Relaxed surfaces of CdS (Fm-3m)

Miller indices refer to the conventional cell with roughly a = 5.4 Å. A slab's termination, or an adsorbate's site, needn't be the most stable one. Unless it was free, the lattice is the bulk crystal's, which may come from another functional.

A (100) slab (12 Cd and 12 S atoms), relaxed in r2SCAN+rVV10:
24
Lattice="3.8386 0 0 0 7.6773 0 0 0 27.9516" pbc="T T F"
S 2.175 1.926 7.088
S 1.665 5.764 7.088
Cd 0.006 0.012 7.285
Cd 3.834 3.85 7.285
Cd 1.93 1.927 9.837
Cd 1.91 5.766 9.837
S 3.838 0.008 9.932
S 0.002 3.846 9.932
Cd 0.001 0.006 12.641
S 1.902 1.926 12.592
Cd 0.001 3.845 12.641
S 1.938 5.765 12.592
S 0.019 0.008 15.345
Cd 1.92 1.928 15.295
S 3.821 3.847 15.345
Cd 1.92 5.766 15.295
S 1.921 1.927 18.004
S 1.919 5.765 18.004
Cd 3.829 0.007 18.1
Cd 0.011 3.845 18.1
Cd 1.915 1.922 20.651
Cd 1.925 5.761 20.651
S 3.585 0.008 20.848
S 0.256 3.847 20.848

A (311) slab (18 Cd and 18 S atoms), relaxed in r2SCAN+rVV10 with the first 14 atoms held:
36
Lattice="6.6487 0 0 2.2162 7.3504 0 0 0 29.1112" pbc="T T F"
S 3.324 1.002 12.1
S 4.432 4.678 12.1
Cd 5.541 2.339 12.919
Cd 6.649 6.014 12.919
S 0 0 13.737
S 1.108 3.675 13.737
Cd 2.216 1.336 14.556
Cd 3.324 5.012 14.556
S 4.432 2.673 15.374
S 5.541 6.348 15.374
Cd 5.541 0.334 16.192
Cd 6.649 4.009 16.192
S 1.108 1.671 17.011
S 2.216 5.346 17.011
S 7.073 3.849 7.087
Cd 1.302 1.76 8.116
Cd 2.299 5.121 8.065
S 4.161 6.705 8.56
S 3.569 2.88 8.915
Cd 5.715 4.296 9.262
Cd 4.528 0.725 9.825
S 7.613 5.757 10.374
S 6.761 2.004 10.527
Cd 3.395 6.964 11.188
Cd 2.307 3.341 11.3
Cd 4.341 6.682 17.812
Cd 3.254 3.059 17.923
S 4.32 0.669 18.584
S 5.684 4.266 18.738
Cd 6.553 1.948 19.286
Cd 7.583 5.727 19.849
S 3.08 7.143 20.196
S 2.487 3.318 20.551
Cd 3.13 0.913 20.996
Cd 4.349 4.902 21.046
S 6.224 6.174 22.024
